Relaxed crystal structures

CsLiZrS3 (Cmcm), relaxed in r2SCAN:
{"group": "Cmcm", "cell": {"a": 3.846, "b": 15.258, "c": 10.087}, "sites": [["Cs", "4c", 0, 0.7373, 0.25], ["Li", "4c", 0, 0.4586, 0.25], ["Zr", "4a", 0, 0, 0], ["S", "4c", 0, 0.0447, 0.25], ["S", "8f", 0, 0.3892, 0.0434]]}

CsLiZrSe3 (Cmcm), relaxed in r2SCAN:
{"group": "Cmcm", "cell": {"a": 3.998, "b": 15.82, "c": 10.51}, "sites": [["Cs", "4c", 0, 0.7396, 0.25], ["Li", "4c", 0, 0.4597, 0.25], ["Zr", "4a", 0, 0, 0], ["Se", "4c", 0, 0.0491, 0.25], ["Se", "8f", 0, 0.3865, 0.0433]]}

CsLiHfSe3 (Cmcm), relaxed in r2SCAN:
{"group": "Cmcm", "cell": {"a": 3.963, "b": 15.856, "c": 10.441}, "sites": [["Cs", "4c", 0, 0.7398, 0.25], ["Li", "4c", 0, 0.4595, 0.25], ["Hf", "4a", 0, 0, 0], ["Se", "4c", 0, 0.049, 0.25], ["Se", "8f", 0, 0.3874, 0.0423]]}
